Relaxed point defects in WP8O14 (R-3m)

Each is one defect in a periodic cell, named by the atoms that it adds and removes. Nearby atoms may have rearranged, and its site needn't be the most stable one. Unless it was free, the lattice is the bulk crystal's, which may come from another functional.

O in place of one P atom (O43P23W3, charge +3), loosely relaxed in r2SCAN+rVV10:
69
Lattice="-3.1 -1.7898 -8.7883 9.3001 -5.3694 0 0 -10.7388 0" pbc="T T T"
W 3.131 -12.599 -8.764
W -0.038 -7.225 -8.765
W 6.181 -17.664 -8.645
O 4.264 -14.396 -7.9
O -1.17 -9.021 -7.895
O 6.185 -16.208 -7.788
O 1.842 -9.665 -7.363
O 1.247 -4.292 -7.37
P 1.481 -13.446 -7.282
O -0.006 -12.875 -7.346
P 3.066 -10.674 -7.299
O 4.328 -9.667 -7.347
P 1.608 -8.079 -7.279
O 3.093 -7.505 -7.344
P 0.026 -5.302 -7.298
O -1.239 -4.297 -7.347
P 4.569 -8.088 -7.161
P -1.484 -2.717 -7.168
P 4.671 -13.178 -7.104
P -1.581 -7.802 -7.104
O 6.194 -12.91 -7.029
O 1.776 -13.268 -5.692
O 3.036 -11.058 -5.724
O 1.309 -7.904 -5.69
O 4.913 -7.893 -5.668
O 0.061 -5.687 -5.722
O -1.829 -2.521 -5.675
O 4.292 -13.216 -5.561
O -1.208 -7.836 -5.559
O 0.073 -10.784 -5.159
O 6.189 -10.699 -5.173
O 6.191 -5.709 -5.2
O 3.027 -5.333 -5.185
P 2.975 -12.485 -5.013
P 0.113 -7.114 -5.01
P 6.194 -7.126 -4.861
P 0.007 -10.83 -3.725
P 6.196 -10.731 -3.732
P 3.083 -5.373 -3.749
O 2.918 -12.44 -3.574
O 0.171 -7.08 -3.571
O 6.201 -7.695 -3.515
O 6.124 -12.242 -3.156
O 8.042 -15.49 -3.065
O 3.184 -6.863 -3.144
O 4.337 -4.662 -3.068
O -0.02 -1.56 -3.102
O 1.265 -10.121 -3.033
O 4.912 -10.094 -3.038
O 7.479 -10.127 -3.041
O 1.828 -4.707 -3.041
O 7.395 -13.626 -1.565
P 6.144 -12.628 -1.612
P 3.154 -7.256 -1.6
P -0.01 -1.996 -1.556
P 7.642 -15.195 -1.549
O 4.9 -13.625 -1.461
P 7.793 -9.939 -1.455
P 1.648 -9.815 -1.517
P 4.624 -9.825 -1.485
O 1.902 -8.249 -1.547
O 6.162 -5.045 -1.474
P 1.499 -4.563 -1.455
P 4.662 -4.456 -1.512
O 3.122 -10.406 -1.412
O 4.386 -8.259 -1.437
O 8.048 -8.327 -1.418
O -0.002 -5.103 -1.413
O 1.246 -2.945 -1.425

O in place of one P atom (O43P23W3, charge -3), loosely relaxed in r2SCAN+rVV10:
69
Lattice="-3.1 -1.7898 -8.7883 9.3001 -5.3694 0 0 -10.7388 0" pbc="T T T"
O 4.656 -15.159 -7.587
O 6.148 -13.074 -7.646
O -1.669 -9.8 -7.562
P 4.659 -13.689 -7.495
P -1.67 -8.32 -7.504
O 4.989 -7.14 -7.498
P -0.014 -5.285 -7.355
O -1.225 -4.215 -7.417
P 1.551 -13.421 -7.349
O 0.058 -12.831 -7.253
P 3.066 -10.688 -7.302
O 1.242 -4.273 -7.328
P -1.46 -2.605 -7.301
O 1.765 -9.722 -7.242
O 4.226 -9.503 -7.205
P 1.369 -8.164 -7.167
P 4.254 -8.042 -6.629
O 2.794 -7.565 -6.637
O 1.941 -13.279 -5.768
O 4.473 -13.27 -5.818
O -1.6 -7.811 -5.834
O -0.096 -5.712 -5.777
O -1.936 -2.554 -5.779
O 3.164 -11.096 -5.721
O 0.806 -8.094 -5.644
O 6.085 -5.745 -5.298
P 3.247 -12.598 -5.161
O 0.032 -10.883 -5.191
O 4.852 -8.039 -5.221
O 6.36 -10.636 -5.119
P -0.38 -7.166 -5.147
O 3.114 -5.152 -5.11
P 6.279 -7.107 -4.831
P 0.073 -10.772 -3.752
O 3.221 -12.595 -3.712
P 6.311 -10.617 -3.674
O -0.374 -7.062 -3.703
P 3.186 -5.205 -3.672
O 6.535 -7.505 -3.45
O 8.106 -15.368 -3.159
O 1.357 -9.995 -3.239
O 6.18 -12.086 -3.079
O 5.052 -9.872 -3.105
O 3.204 -6.686 -3.111
O 0.089 -1.456 -3.054
O 7.585 -9.958 -3.006
O 1.906 -4.521 -3.019
O 4.452 -4.524 -3.019
O 1.943 -8.17 -1.699
P 7.85 -15.079 -1.563
O 7.492 -13.504 -1.634
O 3.211 -10.302 -1.623
P 1.668 -9.793 -1.603
P 6.253 -12.504 -1.5
P 4.693 -9.725 -1.499
O 4.414 -8.129 -1.483
P 3.148 -7.149 -1.523
O 5.031 -13.535 -1.393
P 7.871 -9.674 -1.404
O 0.08 -4.895 -1.434
O 6.318 -4.933 -1.418
P 4.788 -4.41 -1.396
P 1.58 -4.33 -1.421
O 1.356 -2.75 -1.383
P 0.144 -1.633 -1.407
O 8.188 -8.116 -1.308
W 0.177 -10.562 -0.183
W 6.2 -10.649 -0.035
W 3.151 -5.337 -0.014

O in place of one P atom (O43P23W3, charge -2, atomic moments summing to 0.8 μB), loosely relaxed in r2SCAN+rVV10:
69
Lattice="-3.1 -1.7898 -8.7883 9.3001 -5.3694 0 0 -10.7388 0" pbc="T T T"
O 6.144 -13.113 -7.664
O 4.635 -15.186 -7.617
O -1.668 -9.835 -7.617
O 4.951 -7.165 -7.592
P 4.654 -13.717 -7.5
P -1.675 -8.353 -7.52
O -1.223 -4.232 -7.394
P 1.559 -13.441 -7.342
O 0.057 -12.847 -7.28
P 3.07 -10.701 -7.284
P -0.013 -5.309 -7.335
O 1.235 -4.289 -7.311
P -1.447 -2.636 -7.267
O 1.771 -9.736 -7.23
O 4.23 -9.519 -7.188
P 1.372 -8.18 -7.157
P 4.253 -8.049 -6.65
O 2.799 -7.57 -6.623
O 1.935 -13.289 -5.766
O 4.471 -13.3 -5.827
O -1.607 -7.858 -5.849
O -0.111 -5.741 -5.766
O -1.907 -2.566 -5.755
O 3.172 -11.117 -5.711
O 0.804 -8.116 -5.642
O 6.13 -16.465 -5.402
O 4.888 -7.998 -5.266
P 3.252 -12.624 -5.158
O 0.012 -10.922 -5.176
O 6.341 -10.611 -5.119
P -0.398 -7.201 -5.149
O 3.148 -5.125 -5.105
P 6.3 -7.062 -4.86
O 3.23 -12.625 -3.708
P 0.05 -10.798 -3.741
P 6.292 -10.591 -3.674
O -0.411 -7.1 -3.705
P 3.209 -5.184 -3.668
O 6.525 -7.409 -3.46
O 1.327 -9.98 -3.236
O 8.108 -15.36 -3.142
O 6.154 -12.06 -3.079
O 5.031 -9.845 -3.095
O 3.227 -6.672 -3.118
O 7.563 -9.924 -3.001
O 1.929 -4.504 -3.011
O 4.482 -4.521 -3
O 0.095 -1.45 -3.005
O 7.474 -13.478 -1.659
P 1.707 -9.737 -1.663
O 1.955 -8.15 -1.742
P 7.794 -15.027 -1.579
O 3.197 -10.286 -1.584
P 6.223 -12.471 -1.504
P 4.713 -9.701 -1.483
O 4.416 -8.114 -1.474
P 3.172 -7.115 -1.533
O 0.08 -4.892 -1.453
O 5.024 -13.524 -1.381
P 7.872 -9.679 -1.399
O 6.328 -4.915 -1.372
P 4.767 -4.392 -1.375
P 1.586 -4.346 -1.416
O 1.367 -2.757 -1.351
P 0.158 -1.667 -1.36
O 8.196 -8.109 -1.272
W 0.193 -10.536 -0.164
W 6.199 -10.647 -0.038
W 3.157 -5.342 -0.007

O in place of one P atom (O43P23W3, charge -4, atomic moments summing to 0.7 μB), loosely relaxed in r2SCAN+rVV10:
69
Lattice="-3.1 -1.7898 -8.7883 9.3001 -5.3694 0 0 -10.7388 0" pbc="T T T"
O -1.685 -9.756 -7.48
O 4.594 -14.955 -7.428
P 4.692 -13.499 -7.361
O 6.224 -12.957 -7.378
O 1.814 -9.634 -7.357
O 4.306 -9.631 -7.35
P -1.604 -8.286 -7.407
P -0.017 -5.273 -7.36
O 1.237 -4.257 -7.353
O -1.237 -4.224 -7.367
P 1.531 -13.408 -7.349
O 0.034 -12.83 -7.333
P 3.107 -10.616 -7.339
P 1.603 -8.047 -7.337
O 3.081 -7.488 -7.276
P -1.5 -2.608 -7.282
O 5.224 -6.44 -7.233
P 4.658 -7.89 -7.142
O 1.882 -13.248 -5.758
O -0.033 -5.676 -5.771
O -1.828 -2.405 -5.755
O 4.415 -13.098 -5.698
O 3.032 -11.008 -5.728
O -1.275 -7.895 -5.745
O 1.238 -7.857 -5.744
O 4.966 -8.121 -5.574
O 0.068 -10.742 -5.176
P -0.059 -7.152 -5.151
P 3.127 -12.468 -5.121
O 6.317 -10.714 -5.106
O 2.99 -5.279 -5.124
O 6.033 -5.814 -4.863
P 6.17 -7.266 -4.816
O 3.04 -12.47 -3.673
P 0.042 -10.731 -3.733
P 6.259 -10.702 -3.662
O -0.008 -7.102 -3.702
P 3.084 -5.287 -3.686
O 6.36 -7.938 -3.528
O 8.088 -15.349 -3.12
O 6.21 -12.178 -3.062
O 1.312 -9.989 -3.137
O 4.946 -10.046 -3.074
O 3.169 -6.754 -3.086
O 4.297 -4.489 -3.066
O 0.04 -1.451 -3.106
O 7.566 -10.093 -2.999
O 1.786 -4.635 -3.035
O 1.882 -8.2 -1.567
O 6.207 -4.97 -1.556
P 7.751 -15.166 -1.515
O 7.466 -13.569 -1.517
P 6.24 -12.528 -1.451
O 3.117 -10.346 -1.494
P 1.59 -9.816 -1.509
P 4.636 -9.807 -1.467
O 4.351 -8.203 -1.493
P 3.118 -7.181 -1.483
P 4.693 -4.404 -1.456
O 1.289 -2.825 -1.456
P 0.063 -1.738 -1.463
O 4.988 -13.548 -1.409
P 7.814 -9.748 -1.417
O 8.131 -8.177 -1.436
O 0.022 -4.963 -1.361
P 1.527 -4.408 -1.425
W 0.027 -10.709 -0.106
W 6.187 -10.656 -0.034
W 3.129 -5.321 -0.028

O in place of one W atom (O43P24W2, charge -2), loosely relaxed in r2SCAN+rVV10:
69
Lattice="-3.1 -1.7898 -8.7883 9.3001 -5.3694 0 0 -10.7388 0" pbc="T T T"
P 6.19 -16.156 -7.665
P 1.462 -13.423 -7.355
O -0.023 -12.837 -7.384
O 1.916 -9.642 -7.39
P -1.584 -8.175 -7.357
P 1.652 -8.047 -7.367
P -0.053 -5.307 -7.363
O -1.273 -4.277 -7.361
O 1.195 -4.275 -7.368
O 4.924 -15.096 -7.263
P 4.689 -13.544 -7.32
O 6.202 -12.964 -7.333
P 3.164 -10.671 -7.348
O -1.823 -9.729 -7.342
O 4.396 -9.657 -7.315
O 3.152 -7.484 -7.342
P -1.588 -2.632 -7.25
P 4.713 -8.022 -7.179
O 1.801 -13.239 -5.753
O -1.241 -7.938 -5.76
O 1.284 -7.897 -5.773
O -0.02 -5.722 -5.771
O 4.334 -13.269 -5.721
O 3.103 -11.061 -5.748
O -1.807 -2.476 -5.678
O 4.952 -7.901 -5.6
P 0.006 -7.187 -5.158
O 2.824 -5.431 -5.168
P 3.073 -12.522 -5.131
O 6.393 -10.833 -5.142
O 0.038 -10.668 -5.052
O 6.171 -5.705 -5.034
P 6.239 -7.158 -4.827
O 3.032 -12.504 -3.686
P 6.345 -10.8 -3.698
O 0.022 -7.19 -3.711
P 2.917 -5.402 -3.728
P 0.029 -10.69 -3.606
O 6.337 -7.728 -3.487
O 4.049 -4.47 -3.166
O 6.21 -12.249 -3.057
O 5.116 -10.008 -3.122
O 3.152 -6.835 -3.083
O 7.633 -10.173 -3.021
O 1.308 -9.997 -3.002
O 1.617 -4.811 -3.037
O -0.003 -1.433 -3.022
O 8.132 -15.304 -2.927
O 5.956 -4.983 -1.886
O 3.318 -10.408 -1.653
P 4.522 -4.391 -1.594
O 4.752 -13.528 -1.513
P 6.078 -12.605 -1.454
P 4.764 -9.784 -1.537
O 4.501 -8.194 -1.509
P 3.211 -7.227 -1.474
O 1.26 -2.929 -1.492
P 7.478 -15.313 -1.411
P 1.789 -9.926 -1.419
P 7.817 -9.883 -1.42
O 2.068 -8.313 -1.429
O 8.078 -8.3 -1.441
P 1.485 -4.523 -1.427
P 0.012 -1.884 -1.433
O 7.185 -13.711 -1.344
O 0.002 -5.078 -1.261
O -0.045 -8.933 -0.403
W 6.206 -10.753 -0.013
W 3.112 -5.385 -0.039

O in place of one W atom (O43P24W2, charge -4), loosely relaxed in r2SCAN+rVV10:
69
Lattice="-3.1 -1.7898 -8.7883 9.3001 -5.3694 0 0 -10.7388 0" pbc="T T T"
P -2.285 -3.157 -8.17
O -1.479 -4.513 -7.555
O 5.027 -15.076 -7.368
P 4.707 -13.509 -7.371
P 1.336 -13.2 -7.391
O 6.209 -12.899 -7.405
O 0.064 -12.463 -7.408
P 3.152 -10.63 -7.356
O 4.331 -9.569 -7.371
P -0.093 -5.234 -7.432
O 1.016 -4.109 -7.428
O 1.856 -9.643 -7.278
P -1.574 -8.072 -7.343
P 1.606 -8.044 -7.282
P 6.305 -16.145 -7.243
O -1.778 -9.638 -7.244
P 4.708 -7.94 -7.19
O 3.054 -7.465 -7.189
O 4.38 -13.291 -5.772
O 1.858 -13.245 -5.756
O 3.163 -11.066 -5.759
O -0.053 -5.599 -5.797
O 6.255 -16.449 -5.669
O -1.326 -7.769 -5.733
O 1.177 -7.843 -5.689
O 4.977 -7.908 -5.6
O -1.801 -2.563 -5.306
P 3.109 -12.539 -5.16
O 6.128 -10.744 -5.161
P -0.06 -7.035 -5.134
O 3.245 -5.412 -5.114
O 0.084 -10.758 -5
P 6.3 -7.192 -4.906
O 3.156 -12.522 -3.712
P 6.158 -10.731 -3.716
O -0.052 -7.005 -3.69
P 3.221 -5.415 -3.668
P 0.114 -10.725 -3.556
O 5.95 -6.921 -3.509
O 5.979 -12.155 -3.093
O 7.497 -10.155 -3.106
O 4.991 -9.866 -3.067
O 1.9 -4.759 -3.106
O 1.377 -9.891 -3.046
O 3.203 -6.864 -3.028
O 4.412 -4.605 -3.018
O 8.18 -15.389 -2.904
O 0.299 -1.374 -2.837
O 7.414 -13.446 -1.598
O 8.174 -8.416 -1.619
P 6.2 -12.551 -1.48
O 3.186 -10.329 -1.472
P 7.856 -9.962 -1.497
O 0.067 -5.191 -1.504
P 1.555 -4.551 -1.499
O 1.296 -3.023 -1.538
O 4.91 -13.557 -1.401
P 1.664 -9.779 -1.425
P 4.692 -9.767 -1.446
O 1.938 -8.18 -1.376
O 4.418 -8.191 -1.362
P 3.185 -7.166 -1.404
O 6.222 -4.927 -1.353
P 4.743 -4.408 -1.403
P -0.018 -1.929 -1.28
P 7.84 -15.31 -1.238
O 8.104 -6.221 -1.051
W 6.253 -10.708 -0.028
W 3.135 -5.385 0

O in place of one W atom (O43P24W2, charge +1, atomic moments summing to 0.7 μB), loosely relaxed in r2SCAN+rVV10:
69
Lattice="-3.1 -1.7898 -8.7883 9.3001 -5.3694 0 0 -10.7388 0" pbc="T T T"
W 0.013 -7.138 -8.76
P 6.172 -16.054 -7.361
O 6.184 -12.871 -7.392
O -1.866 -9.652 -7.387
O 4.927 -15.015 -7.336
P 1.51 -13.418 -7.285
P 4.682 -13.432 -7.327
O 0.008 -12.85 -7.265
P 3.131 -10.656 -7.318
O 1.868 -9.656 -7.333
O 4.354 -9.605 -7.335
P -1.62 -8.068 -7.332
P 1.574 -8.083 -7.257
P -0.002 -5.294 -7.27
O -1.249 -4.28 -7.296
O 1.236 -4.267 -7.269
O 3.053 -7.473 -7.176
P -1.508 -2.68 -7.233
P 4.58 -8.006 -7.135
O 6.189 -16.461 -5.763
O 1.863 -13.219 -5.703
O 4.389 -13.226 -5.735
O 3.12 -11.036 -5.726
O -1.326 -7.877 -5.735
O 1.191 -7.925 -5.681
O -0.015 -5.703 -5.68
O -1.848 -2.543 -5.62
O 4.903 -7.916 -5.512
O -0.029 -10.626 -5.22
P 3.139 -12.495 -5.096
O 6.07 -10.899 -5.138
P -0.067 -7.174 -5.073
O 3.219 -5.175 -5.091
P 6.201 -7.127 -5.025
P 0.081 -10.704 -3.786
O 3.142 -12.491 -3.65
P 6.106 -10.873 -3.695
O -0.093 -7.211 -3.629
O 6.268 -6.995 -3.585
P 3.203 -5.231 -3.649
O 0.061 -1.495 -3.288
O 1.35 -10.046 -3.155
O 7.455 -10.271 -3.121
O 4.933 -10.013 -3.052
O 3.199 -6.705 -3.074
O 8.13 -15.402 -3.038
O 6.031 -12.306 -3.012
O 1.921 -4.513 -3.019
O 4.473 -4.55 -2.966
O 7.956 -8.371 -1.818
P -0.179 -2.009 -1.818
P 7.781 -9.97 -1.553
O 1.898 -8.117 -1.604
P 7.726 -15.125 -1.527
O 7.485 -13.564 -1.477
P 4.629 -9.783 -1.456
P 1.614 -9.686 -1.533
O 4.382 -8.19 -1.48
P 3.167 -7.133 -1.494
O 0.028 -5.047 -1.513
P 6.168 -12.56 -1.406
O 3.095 -10.311 -1.399
P 4.733 -4.455 -1.358
P 1.514 -4.429 -1.44
O 1.101 -2.797 -1.41
O 6.309 -5.037 -1.33
O 5.008 -13.633 -1.237
O 8.784 -6.233 -0.944
W 6.211 -10.724 -0.015

O in place of one W atom (O43P24W2, charge -1, atomic moments summing to 0.7 μB), loosely relaxed in r2SCAN+rVV10:
69
Lattice="-3.1 -1.7898 -8.7883 9.3001 -5.3694 0 0 -10.7388 0" pbc="T T T"
P 6.19 -16.034 -7.443
O 0.006 -12.864 -7.356
P 3.126 -10.689 -7.35
O 1.881 -9.665 -7.391
P -0.018 -5.321 -7.356
O -1.25 -4.291 -7.371
O 1.227 -4.293 -7.381
P 4.684 -13.493 -7.276
P 1.504 -13.446 -7.346
O 6.198 -12.937 -7.316
O 4.365 -9.666 -7.346
P -1.588 -8.129 -7.292
P 1.608 -8.078 -7.347
O 3.11 -7.5 -7.342
P -1.526 -2.677 -7.269
O -1.829 -9.695 -7.168
P 4.642 -8.051 -7.238
O 4.919 -15.059 -7.131
O 1.269 -7.911 -5.751
O 0.023 -5.696 -5.759
O 1.826 -13.265 -5.745
O 4.349 -13.204 -5.687
O 3.069 -11.047 -5.746
O -1.251 -7.862 -5.707
O -1.823 -2.571 -5.67
O 4.941 -7.948 -5.634
O 6.194 -16.483 -5.528
O 6.366 -10.823 -5.151
O 2.881 -5.461 -5.158
P 3.061 -12.498 -5.106
O 0.027 -10.776 -5.115
P 0.027 -7.149 -5.118
P 6.22 -7.175 -4.994
O 3.016 -12.481 -3.662
P 6.335 -10.794 -3.707
P 0.023 -10.722 -3.67
O 0.055 -7.14 -3.673
P 2.938 -5.422 -3.716
O 6.257 -7.333 -3.552
O 8.086 -15.322 -3.056
O 6.201 -12.239 -3.06
O 1.291 -9.975 -3.09
O 5.136 -9.953 -3.123
O 3.109 -6.86 -3.063
O 4.115 -4.538 -3.149
O 7.619 -10.148 -3.043
O 1.66 -4.775 -3.041
O 0.009 -1.422 -2.994
O 5.982 -5.037 -1.776
O 3.304 -10.43 -1.67
P 4.538 -4.419 -1.565
P 7.515 -15.339 -1.495
O 4.813 -13.568 -1.502
P 6.128 -12.626 -1.459
P 1.77 -9.961 -1.5
P 4.751 -9.794 -1.536
O 8.06 -8.301 -1.473
O 4.467 -8.211 -1.49
P 3.164 -7.253 -1.464
O 1.249 -2.93 -1.471
O 7.262 -13.726 -1.398
P 7.817 -9.884 -1.435
O 2.021 -8.349 -1.415
P 1.485 -4.517 -1.431
P 0.001 -1.88 -1.407
O 0 -5.079 -1.289
O -0.025 -8.983 -0.15
W 6.22 -10.759 -0.01
W 3.098 -5.403 -0.002

O in place of one W atom (O43P24W2, charge -3, atomic moments summing to 0.5 μB), loosely relaxed in r2SCAN+rVV10:
69
Lattice="-3.1 -1.7898 -8.7883 9.3001 -5.3694 0 0 -10.7388 0" pbc="T T T"
W 0.04 -7.183 -8.787
P -2.203 -3.061 -8.101
O -1.435 -4.425 -7.57
O 0.037 -12.598 -7.487
O 5.001 -15.082 -7.365
P 4.697 -13.507 -7.363
P 1.357 -13.258 -7.416
O 6.207 -12.917 -7.377
P -0.082 -5.247 -7.434
O 1.073 -4.17 -7.436
P 3.153 -10.673 -7.333
O -1.806 -9.673 -7.261
O 1.89 -9.646 -7.281
O 4.364 -9.618 -7.276
P -1.576 -8.097 -7.342
P 1.621 -8.055 -7.303
P 6.26 -16.141 -7.173
O 3.107 -7.481 -7.24
P 4.66 -8.013 -7.06
O 1.825 -13.267 -5.776
O 4.36 -13.307 -5.766
O -0.075 -5.61 -5.809
O 3.133 -11.098 -5.741
O -1.289 -7.817 -5.738
O 1.224 -7.823 -5.714
O 6.179 -16.4 -5.589
O 4.872 -7.87 -5.481
O -1.892 -2.531 -5.401
P 3.076 -12.578 -5.155
O 6.191 -10.699 -5.177
P -0.039 -7.048 -5.147
O 3.219 -5.417 -5.111
O 0.058 -10.804 -5.032
P 6.262 -7.16 -4.863
O 3.107 -12.576 -3.708
P 6.202 -10.685 -3.732
O -0.025 -7.014 -3.703
P 3.207 -5.416 -3.666
P 0.093 -10.724 -3.591
O 6.019 -6.94 -3.439
O 5.988 -12.11 -3.117
O 7.537 -10.113 -3.098
O 1.359 -9.88 -3.099
O 5.038 -9.817 -3.087
O 1.903 -4.742 -3.092
O 3.184 -6.87 -3.024
O 4.418 -4.63 -3.019
O 8.158 -15.388 -2.944
O 0.285 -1.36 -2.831
O 7.389 -13.449 -1.667
O 3.218 -10.347 -1.563
P 6.182 -12.533 -1.516
P 7.865 -9.953 -1.481
P 1.703 -9.815 -1.493
P 4.72 -9.764 -1.472
O 8.165 -8.392 -1.519
O 0.073 -5.168 -1.492
P 1.555 -4.525 -1.494
O 1.296 -2.997 -1.518
O 4.896 -13.536 -1.441
O 1.936 -8.224 -1.369
O 4.416 -8.198 -1.356
P 3.177 -7.187 -1.409
P 4.746 -4.394 -1.413
P 7.846 -15.216 -1.291
O 6.233 -4.886 -1.321
P -0.034 -1.884 -1.291
O 8.135 -6.162 -1.005
W 6.255 -10.711 -0.03

O in place of one W atom (O43P24W2, charge -5, atomic moments summing to 0.6 μB), loosely relaxed in r2SCAN+rVV10:
69
Lattice="-3.1 -1.7898 -8.7883 9.3001 -5.3694 0 0 -10.7388 0" pbc="T T T"
P -1.703 -12.71 -7.539
P 4.814 -7.347 -7.527
O 4.983 -15.059 -7.358
P 1.403 -13.436 -7.354
O 0.069 -12.642 -7.362
P 3.284 -10.692 -7.352
O -1.891 -9.69 -7.389
O 1.998 -9.646 -7.385
P -1.597 -8.125 -7.353
P 1.69 -8.077 -7.356
O 3.039 -7.314 -7.367
P -0.194 -5.329 -7.363
O -1.441 -4.539 -7.364
O 1.077 -4.261 -7.385
P 4.695 -13.493 -7.34
O 6.199 -12.895 -7.307
O 4.529 -9.899 -7.331
P 6.202 -16.177 -7.144
O 4.948 -7.605 -5.762
O -1.83 -2.241 -5.77
O 1.812 -13.343 -5.734
O 4.343 -13.311 -5.73
O 3.038 -11.14 -5.707
O -1.251 -7.959 -5.745
O 1.277 -7.976 -5.738
O 0.044 -5.78 -5.72
O 6.209 -16.242 -5.506
P 3.055 -12.585 -5.127
O 6.35 -10.939 -5.11
P 0.026 -7.226 -5.138
O 2.957 -5.44 -5.125
O 0.018 -10.669 -5.012
P 6.215 -7.059 -5.036
O 3.059 -12.635 -3.678
P 6.303 -10.867 -3.671
O 0.008 -7.273 -3.686
P 3.004 -5.447 -3.679
P 0.004 -10.742 -3.565
O 6.221 -7.211 -3.59
O 5.114 -10.01 -3.116
O 3.122 -6.901 -3.062
O 4.197 -4.612 -3.104
O -0.003 -1.516 -3.05
O 6.185 -12.307 -3.017
O 7.595 -10.198 -3.038
O 1.707 -4.799 -3.039
O 8.062 -15.446 -2.895
O 1.247 -10.093 -2.885
O 3.27 -10.454 -1.585
O 6.037 -5.08 -1.577
O 4.819 -13.623 -1.452
P 4.675 -9.873 -1.496
O 4.478 -8.25 -1.494
O 8.056 -8.344 -1.503
P 4.629 -4.505 -1.48
O 1.24 -2.968 -1.496
P 6.106 -12.651 -1.387
P 7.787 -9.939 -1.408
O 2.023 -8.313 -1.367
P 3.198 -7.268 -1.421
P 1.513 -4.562 -1.407
P -0.006 -1.936 -1.442
O 7.277 -13.699 -1.312
O 0.001 -5.104 -1.319
P 7.781 -15.247 -1.215
P 1.524 -9.86 -1.215
O 0.003 -9.227 -0.903
W 6.208 -10.814 -0.011
W 3.091 -5.45 -0.023

P in place of one O atom (O41P25W3, charge +1), loosely relaxed in r2SCAN+rVV10:
69
Lattice="-3.1 -1.7898 -8.7883 9.3001 -5.3694 0 0 -10.7388 0" pbc="T T T"
W 6.194 -7.172 -8.781
W -0.152 -7.185 -8.705
O 5.057 -14.996 -7.469
P 4.74 -13.41 -7.524
O 3.114 -7.51 -7.488
P -2.649 -6.834 -7.511
P 3.065 -10.703 -7.381
O 4.307 -9.684 -7.422
P 4.612 -8.114 -7.368
P 6.196 -16.094 -7.296
P 1.513 -13.471 -7.34
O 0.01 -12.89 -7.264
O 1.829 -9.647 -7.348
P 1.639 -8.063 -7.332
P -0.024 -5.311 -7.263
O 1.235 -4.333 -7.35
P -1.507 -2.689 -7.284
O -1.235 -4.275 -7.239
O -1.765 -9.818 -7.109
P -1.328 -8.309 -6.995
O 4.491 -13.203 -5.889
O 1.946 -13.33 -5.774
O 3.09 -11.087 -5.798
O 4.863 -7.953 -5.762
O 6.03 -16.465 -5.716
O 1.467 -7.787 -5.739
O -0.004 -5.731 -5.674
O -1.898 -2.479 -5.709
O -0.943 -8.115 -5.431
P 3.211 -12.555 -5.197
O -0.024 -10.79 -5.125
O 6.054 -10.707 -5.149
P 6.09 -7.188 -5.098
O 3.132 -5.397 -5.111
P 0.231 -7.143 -4.981
O 3.26 -12.576 -3.752
P -0.035 -10.774 -3.682
P 6.086 -10.721 -3.705
O 6.064 -7.199 -3.654
P 3.097 -5.381 -3.669
O 0.334 -7.057 -3.547
O 6.135 -12.196 -3.093
O 1.209 -10.003 -3.061
O 4.837 -9.99 -3.063
O 7.365 -9.981 -3.122
O 1.857 -4.582 -3.081
O 0.007 -1.488 -3.051
O 7.978 -15.45 -3.042
O 3.066 -6.814 -3.003
O 4.346 -4.662 -3
O -0.067 -4.998 -1.619
O 7.384 -13.626 -1.51
P 6.158 -12.584 -1.505
O 3.042 -10.388 -1.454
P 1.542 -9.833 -1.468
P 4.54 -9.811 -1.467
P 7.711 -9.796 -1.539
O 8.009 -8.22 -1.479
P 1.419 -4.438 -1.53
P -0.042 -1.838 -1.457
P 7.68 -15.21 -1.447
O 4.905 -13.617 -1.418
O 1.781 -8.242 -1.424
O 4.261 -8.223 -1.398
P 3.006 -7.225 -1.424
O 6.149 -5.04 -1.376
P 4.677 -4.451 -1.435
O 1.204 -2.869 -1.413
W 6.144 -10.746 -0.069

P in place of one O atom (O41P25W3, charge +3), relaxed in r2SCAN+rVV10:
69
Lattice="-3.1 -1.7898 -8.7883 9.3001 -5.3694 0 0 -10.7388 0" pbc="T T T"
W 6.179 -7.154 -8.756
W -0.173 -7.17 -8.678
P -2.432 -6.814 -7.774
O 1.822 -9.665 -7.36
O 4.315 -9.676 -7.39
O 3.086 -7.513 -7.441
O 5.1 -14.97 -7.302
P 4.402 -13.582 -7.301
P 1.457 -13.392 -7.308
O -0.037 -12.846 -7.32
P 3.086 -10.687 -7.331
P 1.622 -8.089 -7.291
P 4.596 -8.098 -7.329
O -1.227 -4.272 -7.252
O 1.247 -4.268 -7.325
P -1.541 -2.683 -7.271
P 6.213 -16.133 -7.227
P 0.012 -5.261 -7.231
O -1.747 -9.847 -7.1
P -1.313 -8.353 -6.995
O 6.083 -16.492 -5.655
O 4.295 -13.297 -5.726
O 1.79 -13.21 -5.724
O 3.093 -11.05 -5.743
O 4.868 -7.953 -5.731
O 1.411 -7.838 -5.706
O 0.034 -5.716 -5.673
O -1.888 -2.52 -5.687
O -1.041 -8.038 -5.44
O 6.091 -10.82 -5.178
O 3.154 -5.389 -5.155
P 3.049 -12.488 -5.081
O 0.021 -10.689 -5.112
P 6.112 -7.225 -5.051
P 0.195 -7.139 -4.966
P 6.117 -10.777 -3.733
P -0.016 -10.702 -3.67
P 3.13 -5.365 -3.714
O 3.082 -12.489 -3.639
O 6.083 -7.251 -3.607
O 0.29 -7.053 -3.532
O 7.372 -9.986 -3.152
O 6.167 -12.22 -3.066
O 4.866 -10.042 -3.072
O 1.895 -4.567 -3.115
O -0.001 -1.428 -3.056
O 7.994 -15.382 -3.027
O 1.232 -9.956 -3.014
O 3.103 -6.804 -3.037
O 4.376 -4.646 -3.036
O -0.023 -4.972 -1.672
P 7.778 -9.774 -1.604
P 1.465 -4.376 -1.58
P 6.193 -12.573 -1.477
P 4.537 -9.825 -1.504
O 8.029 -8.208 -1.505
P 3.077 -7.244 -1.487
P 4.706 -4.405 -1.486
P -0.035 -1.798 -1.478
P 7.694 -15.191 -1.436
O 4.911 -13.584 -1.403
O 7.404 -13.607 -1.426
O 3.062 -10.376 -1.409
P 1.542 -9.812 -1.428
O 1.835 -8.207 -1.376
O 4.328 -8.229 -1.447
O 6.153 -5.018 -1.378
O 1.226 -2.824 -1.446
W 6.202 -10.749 -0.007
